Relaxed structures: I4mm Pb2ZrTiO6(100) [perovskite (110)] on I-42d CuInSe2(110)

2 cells of Pb2ZrTiO6(100) on 2 of CuInSe2(110), with [001] along [1-10]; the film is strained by +2.2% and −1.3% in the plane and +0.1% along its normal. The learned potential PET-MAD placed the film on the substrate, for up to three pairs of terminations. DFT then relaxed up to 6 Å on each side of the interface, with the rest of the substrate held and the rest of the film rigid, and the same atoms of each slab alone.

The interface (22 Cu, 22 In, 84 O, 28 Pb, 44 Se, 14 Ti and 14 Zr atoms), relaxed in r2SCAN+rVV10:
228
Lattice="4.7131 6.689 0 -9.4933 6.689 0 0 0 56" pbc="T T F"
Se -6.941 7.616 6.951
Se 0.162 7.616 6.951
Se -2.388 4.078 7.117
Se -4.778 10.767 7.117
In -9.012 6.515 7.822
In -1.908 6.515 7.822
Cu -6.826 9.763 7.839
Cu 0.277 9.763 7.839
Cu -6.184 6.815 9.06
Cu 0.919 6.815 9.06
Se -5.91 4.343 9.163
Se 1.193 4.343 9.163
In -1.187 3.265 9.264
In -3.577 9.954 9.264
Se -3.761 7.378 9.395
Se 3.342 7.378 9.395
Se -7.209 7.451 11.163
Se -0.106 7.451 11.163
In -4.744 3.377 11.287
In 2.359 3.377 11.287
Cu -2.399 6.683 11.27
Cu 4.705 6.683 11.27
Se -2.302 4.273 11.421
Se -4.692 10.962 11.421
Se -1.115 0.937 13.211
Se -3.506 7.626 13.211
Cu -1.195 3.345 13.335
In -5.942 6.689 13.335
In 1.161 6.689 13.335
Cu -3.585 10.034 13.335
Se 1.099 4.08 13.458
Se -1.291 10.769 13.458
Se -2.453 4.08 15.257
Se -4.843 10.769 15.257
In 0 0 15.381
Cu -4.747 3.344 15.381
Cu 2.357 3.344 15.381
In -2.39 6.689 15.381
Se -7.057 7.626 15.504
Se 0.046 7.626 15.504
Se -5.862 4.282 17.303
Se 1.241 4.282 17.303
In -1.195 3.345 17.426
Cu -5.942 6.689 17.426
Cu 1.161 6.689 17.426
In -3.585 10.034 17.426
Se -3.648 7.424 17.55
Se 3.455 7.424 17.55
Se -7.199 7.424 19.349
Se -0.096 7.424 19.349
Cu 0 0 19.472
In -4.747 3.344 19.472
In 2.357 3.344 19.472
Cu -2.39 6.689 19.472
Se -2.31 4.282 19.596
Se -4.701 10.971 19.596
Se -1.115 0.937 21.394
Se -3.506 7.626 21.394
Cu -1.195 3.345 21.518
In -5.942 6.689 21.518
In 1.161 6.689 21.518
Cu -3.585 10.034 21.518
Se 1.099 4.08 21.641
Se -1.291 10.769 21.641
Se -2.472 4.086 23.409
Se -4.819 10.756 23.441
In -2.401 6.677 23.55
Cu -7.112 10.019 23.549
Cu -4.754 3.35 23.567
In -9.485 6.687 23.579
Se -7.034 7.615 23.712
Se 0.014 7.64 23.68
Se 1.242 4.326 25.43
In -1.153 3.352 25.534
Se -5.795 4.287 25.532
In -3.477 9.965 25.546
Se 3.321 7.472 25.643
Cu -5.925 6.69 25.661
Cu 1.019 6.711 25.653
Se -3.605 7.377 25.782
Cu -1.875 6.533 27.136
Cu -0.134 0.232 27.514
Se -7.281 7.407 27.511
In -7.066 9.97 27.492
Se -4.732 11.151 27.479
In 0.134 9.896 27.563
Se -2.173 4.248 27.757
Se 0.195 7.336 27.821
O 1.861 3.988 29.435
O -5.186 3.718 29.47
O 4.161 6.901 29.45
O -5.256 8.822 29.729
Pb -7.236 7.865 30.317
Pb -5.341 11.225 30.299
Zr -1.429 1.187 30.844
O -0.537 3.079 30.761
Zr -6.244 4.503 30.901
Pb -2.64 4.481 30.934
Ti 0.848 4.484 30.908
O -5.41 6.387 30.881
Pb -0.231 7.82 30.863
O -2.898 9.535 30.908
O 1.687 6.328 31.002
Ti -4.127 8.13 30.955
O -3.08 2.275 31.814
O -0.587 5.397 31.984
O -2.934 6.935 32.08
O 1.845 3.766 32.208
O -3.084 12.069 32.178
O -5.234 3.836 32.443
O -5.075 8.685 32.402
O -0.597 0.45 32.474
O -0.313 7.892 33.544
Ti -4.014 2.954 33.63
O -2.729 4.389 33.573
Ti -8.694 6.331 33.579
Zr -1.677 6.358 33.569
Pb 2.002 6.392 33.612
Pb -5.24 6.502 33.607
Pb -3.066 9.937 33.577
O -7.535 7.774 33.655
Zr -6.417 9.662 33.671
Pb -0.551 3.142 33.781
O -5.167 11.241 33.752
O -2.685 1.922 34.77
O -2.822 11.992 34.916
O -0.431 5.25 35.046
O -5.177 8.595 35.046
O -5.006 3.538 35.127
O 1.843 3.614 35.106
O 4.362 6.905 35.144
O -2.904 6.958 35.106
Zr -1.656 1.323 36.464
O -0.346 2.843 36.464
Zr -6.403 4.668 36.464
Ti 0.695 4.679 36.464
Pb -2.948 4.929 36.466
O 1.94 6.086 36.464
O -5.092 6.187 36.464
Ti -4.051 8.024 36.464
Pb -7.694 8.274 36.466
Pb -0.504 8.255 36.465
O -2.807 9.43 36.464
Pb -5.251 11.599 36.465
O 1.849 3.615 37.819
O -2.898 6.96 37.819
O -0.427 5.254 37.884
O 4.299 6.922 37.891
O -5.174 8.599 37.884
O -0.447 10.267 37.891
O 1.826 8.631 37.951
O -2.92 11.975 37.951
Ti -4.035 3.007 39.309
Pb -0.487 3.238 39.31
O -2.79 4.414 39.309
Zr -1.673 6.34 39.309
Ti -8.781 6.351 39.309
Pb -5.234 6.582 39.31
Pb 1.782 6.601 39.311
O -7.537 7.758 39.309
O -0.362 7.859 39.309
Zr -6.42 9.685 39.309
Pb -2.964 9.946 39.311
O -5.109 11.204 39.309
O -0.431 5.25 40.736
O 4.302 6.926 40.729
O -5.177 8.595 40.736
O 1.832 8.632 40.664
O -0.444 10.271 40.729
O -2.915 11.977 40.664
O 1.843 3.614 40.796
O -2.904 6.958 40.796
Zr -1.656 1.323 42.154
O -0.346 2.843 42.154
Zr -6.403 4.668 42.154
Ti 0.695 4.679 42.154
Pb -2.948 4.929 42.156
O 1.94 6.086 42.154
O -5.092 6.187 42.154
Ti -4.051 8.024 42.154
Pb -7.694 8.274 42.156
Pb -0.504 8.255 42.155
O -2.807 9.43 42.154
Pb -5.251 11.599 42.155
O 1.849 3.615 43.509
O -2.898 6.96 43.509
O -0.427 5.254 43.574
O 4.299 6.922 43.581
O -5.174 8.599 43.574
O 1.826 8.631 43.642
O -0.447 10.267 43.581
O -2.92 11.975 43.642
Pb 1.771 6.593 44.918
Pb -2.976 9.937 44.918
Ti -4.053 3.041 45.035
O -2.853 4.453 44.973
Zr -1.655 6.293 44.99
Ti -8.799 6.386 45.035
O -7.599 7.797 44.973
Zr -6.402 9.637 44.99
Pb -0.565 3.199 45.093
Pb -5.312 6.544 45.093
O -0.335 7.826 45.078
O -5.081 11.171 45.078
O -2.707 1.982 46.156
O -7.454 5.327 46.156
O 1.748 3.749 46.318
O -2.999 7.094 46.318
O -0.654 5.277 46.612
O 4.401 6.859 46.555
O -5.4 8.621 46.612
O -0.345 10.204 46.555
Ti 0.924 4.573 47.725
Ti -3.823 7.917 47.725
Zr -1.909 1.456 47.841
O -0.363 2.768 47.84
Zr -6.656 4.801 47.841
O -5.11 6.113 47.84
O 1.844 6.238 47.803
Pb -0.485 8.158 47.816
O -2.902 9.582 47.803
Pb -5.232 11.502 47.816
Pb -3.009 4.957 48.022
Pb -7.756 8.302 48.022
O 1.402 8.998 48.868
O -3.345 12.342 48.868
O 1.817 3.751 49.001
O -2.929 7.096 49.001

The strained slab of I4mm Pb2ZrTiO6(100) [perovskite (110)] alone (84 O, 28 Pb, 14 Ti and 14 Zr atoms), relaxed in r2SCAN+rVV10:
140
Lattice="4.7131 6.689 0 -9.4933 6.689 0 0 0 33.6" pbc="T T F"
Pb -5.733 11.114 6.611
O 1.767 3.908 7.443
O 4.171 6.401 7.576
O -5.219 9.015 7.644
O -4.866 3.51 7.86
Pb -7.21 8.281 8.432
O -0.643 2.838 8.551
O -5.403 6.46 8.655
Pb -2.579 4.229 8.786
Zr 3.321 7.628 8.809
Zr -6.146 4.59 8.872
Ti 0.92 4.564 8.935
O 1.63 6.273 8.909
Pb -0.352 8.106 8.865
Ti -4.112 8.189 8.924
O -2.75 9.453 8.883
O -3.091 2.239 9.863
O -0.586 5.14 10.105
O -2.997 6.934 10.066
O 1.823 3.579 10.155
O -2.994 12.044 10.238
O -5.143 8.669 10.315
O -0.57 0.45 10.505
O -5.279 3.945 10.531
O -0.457 7.944 11.371
Ti -8.636 6.306 11.545
Zr -1.692 6.34 11.51
Pb -2.925 9.971 11.548
Ti -4.003 2.977 11.631
O -2.787 4.386 11.632
Pb -5.155 6.513 11.65
Pb -0.467 3.192 11.702
O -7.533 7.78 11.651
Zr -6.364 9.684 11.688
O -5.181 11.267 11.746
Pb 2.146 6.4 11.774
O 1.903 8.556 12.815
O -2.85 11.998 12.943
O -0.428 5.252 13.044
O -5.174 8.597 13.044
O 1.846 3.616 13.105
O 4.279 6.885 13.126
O -2.901 6.961 13.105
O -0.344 10.203 13.136
Zr -1.653 1.326 14.462
O -0.343 2.845 14.463
Zr -6.4 4.67 14.462
Ti 0.698 4.682 14.462
Pb -2.945 4.932 14.464
O 1.943 6.088 14.463
O -5.089 6.19 14.463
Ti -4.049 8.026 14.462
Pb -7.691 8.276 14.464
Pb -0.501 8.257 14.464
O -2.804 9.433 14.463
Pb -5.248 11.602 14.464
O 1.851 3.618 15.817
O -2.895 6.962 15.817
O -0.425 5.257 15.882
O 4.302 6.925 15.889
O -5.171 8.601 15.882
O 1.829 8.633 15.95
O -0.444 10.269 15.889
O -2.918 11.978 15.95
Ti -4.032 3.009 17.307
Pb -0.484 3.24 17.309
O -2.787 4.416 17.308
Zr -1.67 6.343 17.307
Ti -8.778 6.354 17.307
Pb -5.231 6.585 17.309
Pb 1.785 6.604 17.309
O -7.534 7.76 17.308
O -0.359 7.862 17.308
Zr -6.417 9.687 17.307
Pb -2.961 9.948 17.309
O -5.106 11.206 17.308
O -0.428 5.252 18.734
O 4.305 6.929 18.727
O -5.174 8.597 18.734
O 1.835 8.635 18.662
O -0.441 10.273 18.727
O -2.912 11.979 18.662
O 1.846 3.616 18.795
O -2.901 6.961 18.795
Zr -1.653 1.326 20.152
O -0.343 2.845 20.153
Zr -6.4 4.67 20.152
Ti 0.698 4.682 20.152
Pb -2.945 4.932 20.154
O 1.943 6.088 20.153
O -5.089 6.19 20.153
Ti -4.049 8.026 20.152
Pb -7.691 8.276 20.154
Pb -0.501 8.257 20.154
O -2.804 9.433 20.153
Pb -5.248 11.602 20.154
O 1.851 3.618 21.507
O -2.895 6.962 21.507
O -0.425 5.257 21.572
O 4.302 6.925 21.579
O -5.171 8.601 21.572
O 1.829 8.633 21.64
O -0.444 10.269 21.579
O -2.918 11.978 21.64
Pb 1.774 6.595 22.916
Pb -2.973 9.94 22.916
Ti -4.05 3.044 23.033
O -2.85 4.455 22.971
Zr -1.653 6.295 22.989
Ti -8.796 6.388 23.033
O -7.596 7.799 22.971
Zr -6.399 9.639 22.989
Pb -0.562 3.202 23.091
Pb -5.309 6.546 23.091
O -0.332 7.829 23.076
O -5.079 11.173 23.076
O -2.704 1.984 24.155
O -7.451 5.329 24.155
O 1.751 3.752 24.316
O -2.996 7.096 24.316
O -0.651 5.279 24.611
O 4.404 6.862 24.553
O -5.397 8.623 24.611
O -0.342 10.206 24.553
Ti 0.926 4.575 25.723
Ti -3.82 7.92 25.723
Zr -1.906 1.459 25.84
O -0.36 2.771 25.838
Zr -6.653 4.803 25.84
O -5.107 6.115 25.838
O 1.847 6.24 25.801
Pb -0.482 8.16 25.814
O -2.899 9.585 25.801
Pb -5.229 11.505 25.814
Pb -3.006 4.96 26.021
Pb -7.753 8.304 26.021
O 1.405 9 26.866
O -3.342 12.344 26.866
O 1.82 3.753 26.999
O -2.926 7.098 26.999
